Relaxed surfaces of PdMgIn3 (C2/m)

Miller indices refer to the conventional cell with roughly a = 9.1 Å, b = 9.1 Å, c = 5.7 Å, beta = 90.5°. A slab's termination, or an adsorbate's site, needn't be the most stable one. Unless it was free, the lattice is the bulk crystal's, which may come from another functional.

A (001) slab with N added as an adsorbate (12 In, 4 Mg, 1 N and 4 Pd atoms), relaxed in RPBE with the first 10 atoms held:
21
Lattice="6.458 0 0 -0.0748 6.4575 0 0 0 23.2856" pbc="T T F"
In 2.653 0.445 6.005
In 0.414 2.658 6.005
In 3.74 3.784 5.996
Mg 5.897 5.966 6.17
Pd 4.762 1.537 7.466
Pd 1.481 4.779 7.466
In 2.658 2.689 8.943
Mg 0.334 0.338 9.041
In 5.902 3.618 9.077
In 3.549 5.944 9.077
In 6.142 1.929 11.779
Mg 5.272 5.187 11.815
In 1.927 6.053 11.758
In 2.951 2.805 11.878
Pd 4.101 0.701 13.341
Pd 0.867 3.966 13.358
In 3.139 4.918 14.701
Mg 6.143 5.961 14.816
In 2.167 1.835 14.918
In 5.445 2.674 15.067
N 0.358 1.179 15.767

A (001) slab with N added as an adsorbate (12 In, 4 Mg, 1 N and 4 Pd atoms), relaxed in RPBE with the first 10 atoms held:
21
Lattice="6.458 0 0 -0.0748 6.4575 0 0 0 23.2856" pbc="T T F"
In 2.653 0.445 6.005
In 0.414 2.658 6.005
In 3.74 3.784 5.996
Mg 5.897 5.966 6.17
Pd 4.762 1.537 7.466
Pd 1.481 4.779 7.466
In 2.658 2.689 8.943
Mg 0.334 0.338 9.041
In 5.902 3.618 9.077
In 3.549 5.944 9.077
In 5.923 1.864 11.734
In 1.795 5.944 11.734
Mg 5.095 5.154 11.784
In 2.693 2.725 11.9
Pd 3.927 0.652 13.36
Pd 0.607 3.934 13.36
Mg 5.728 5.795 14.834
In 2.22 2.246 15.038
In 5.509 2.352 15.054
In 2.289 5.536 15.054
N 0.713 0.722 15.511

A (001) slab (12 In, 4 Mg and 4 Pd atoms), relaxed in RPBE with the first 10 atoms held:
20
Lattice="6.458 0 0 -0.0748 6.4575 0 0 0 23.2856" pbc="T T F"
In 2.653 0.445 6.005
In 0.414 2.658 6.005
In 3.74 3.784 5.996
Mg 5.897 5.966 6.17
Pd 4.762 1.537 7.466
Pd 1.481 4.779 7.466
In 2.658 2.689 8.943
Mg 0.334 0.338 9.041
In 5.902 3.618 9.077
In 3.549 5.944 9.077
In 6.146 2.004 11.735
In 1.94 6.162 11.735
Mg 5.222 5.272 11.77
In 2.938 2.957 11.911
Pd 4.094 0.822 13.34
Pd 0.788 4.089 13.336
Mg 6.052 6.109 14.649
In 1.832 1.84 14.788
In 5.149 2.946 14.81
In 2.904 5.164 14.801
